Relaxed surfaces of Ti7C6N (R-3)

Miller indices refer to the conventional cell with roughly a = 8.1 Å, c = 7.5 Å. A slab's termination, or an adsorbate's site, needn't be the most stable one. Unless it was free, the lattice is the bulk crystal's, which may come from another functional.

A (3-2-12) slab with O added as an adsorbate (C24N4OTi28), relaxed in r2SCAN with the first 28 atoms held:
57
Lattice="6.8194 0 0 -1.3649 9.548 0 0 0 21.1787" pbc="T T F"
C 4.776 0.686 6.08
C 0.68 2.047 6.082
N 3.409 3.411 6.117
C -0.682 4.768 6.066
C 2.049 6.13 6.077
C 4.772 7.5 6.082
C 0.677 8.875 6.079
Ti 0.002 0.001 6.214
Ti 2.729 1.378 6.193
Ti 5.445 2.735 6.193
Ti 1.374 4.087 6.193
Ti 4.088 5.44 6.193
Ti -0.004 6.817 6.177
Ti 2.727 8.182 6.178
N 6.818 0 8.242
C 2.726 1.364 8.25
C 5.454 2.723 8.249
Ti 4.77 0.682 8.276
Ti 0.683 2.049 8.278
Ti 3.411 3.413 8.283
C 1.366 4.091 8.254
Ti -0.681 4.775 8.279
C 4.088 5.457 8.255
Ti 2.042 6.138 8.278
C 0.002 6.824 8.257
Ti 4.769 7.498 8.275
C 2.727 8.184 8.257
Ti 0.685 8.861 8.275
Ti 6.816 0 10.401
C 4.768 0.675 10.425
Ti 2.745 1.372 10.414
C 0.684 2.046 10.423
Ti 5.442 2.727 10.406
C 3.407 3.413 10.432
Ti 1.367 4.093 10.391
C -0.681 4.78 10.418
Ti 4.091 5.454 10.399
N 2.044 6.133 10.431
Ti -0.008 6.817 10.391
C 4.764 7.497 10.418
Ti 2.728 8.184 10.401
C 0.674 8.862 10.428
Ti 4.778 0.66 12.531
Ti 0.6 2.075 12.459
N 5.528 2.773 12.507
Ti 3.414 3.431 12.532
Ti -0.679 4.761 12.469
Ti 2.038 6.132 12.463
Ti 4.758 7.488 12.497
Ti 0.64 8.804 12.488
C 1.367 4.096 12.596
C 4.074 5.443 12.594
C -0.006 6.807 12.602
C 2.716 8.178 12.6
C 5.417 9.54 12.586
C 2.661 1.342 12.739
O 3.484 1.735 13.76
